Relaxed crystal structures

La2Cu2Al (Immm), relaxed in r2SCAN+rVV10:
{"group": "Immm", "cell": {"a": 4.326, "b": 5.584, "c": 9.153}, "sites": [["La", "4i", 0, 0, 0.3012], ["Cu", "4g", 0, 0.2574, 0], ["Al", "2b", 0, 0.5, 0.5]]}

La2Cu2Al (P4/mbm), relaxed in r2SCAN+rVV10:
{"group": "P4/mbm", "cell": {"a": 7.583, "c": 3.975}, "sites": [["La", "4h", 0.1831, 0.6831, 0.5], ["Cu", "4g", 0.3823, 0.8823, 0], ["Al", "2a", 0, 0, 0]]}

La3Pd2Tl3 (P-62m), relaxed in r2SCAN+rVV10:
{"group": "P-62m", "cell": {"a": 7.925, "c": 3.891}, "sites": [["La", "3f", 0.4119, 0, 0], ["Pd", "2d", "1/3", "2/3", 0.5], ["Tl", "3g", 0.7627, 0, 0.5]]}

La4Pt3Si (Pmm2), relaxed in r2SCAN+rVV10:
{"group": "Pmm2", "cell": {"a": 4.131, "b": 4.361, "c": 11.236}, "sites": [["La", "1a", 0, 0, 0], ["La", "1b", 0, 0.5, 0.2778], ["La", "1c", 0.5, 0, 0.5005], ["La", "1d", 0.5, 0.5, 0.7711], ["Pt", "1a", 0, 0, 0.7296], ["Pt", "1b", 0, 0.5, 0.5487], ["Pt", "1c", 0.5, 0, 0.2149], ["Si", "1d", 0.5, 0.5, 0.0674]]}

La2IrGa (P21/m), relaxed in r2SCAN+rVV10:
{"group": "P2_1/m", "cell": {"a": 6.234, "b": 4.001, "c": 8.831, "beta": 110.27}, "sites": [["La", "2e", 0.1903, 0.25, 0.4073], ["La", "2e", 0.7256, 0.25, 0.9504], ["Ir", "2e", 0.1141, 0.25, 0.7911], ["Ga", "2e", 0.6541, 0.25, 0.287]]}

La2Ga2Si (Cmcm), relaxed in r2SCAN+rVV10:
{"group": "Cmcm", "cell": {"a": 4.144, "b": 26.34, "c": 4.464}, "sites": [["La", "4c", 0, 0.0733, 0.25], ["La", "4c", 0, 0.7046, 0.25], ["Ga", "4c", 0, 0.3828, 0.25], ["Ga", "4c", 0, 0.4773, 0.25], ["Si", "4c", 0, 0.8295, 0.25]]}

La2IrGa (Amm2), relaxed in r2SCAN+rVV10:
{"group": "Amm2", "cell": {"a": 4, "b": 4.425, "c": 11.476}, "sites": [["La", "2a", 0, 0, 0.14], ["La", "2b", 0.5, 0, 0.8592], ["Ir", "2a", 0, 0, 0.4086], ["Ga", "2b", 0.5, 0, 0.5545]]}
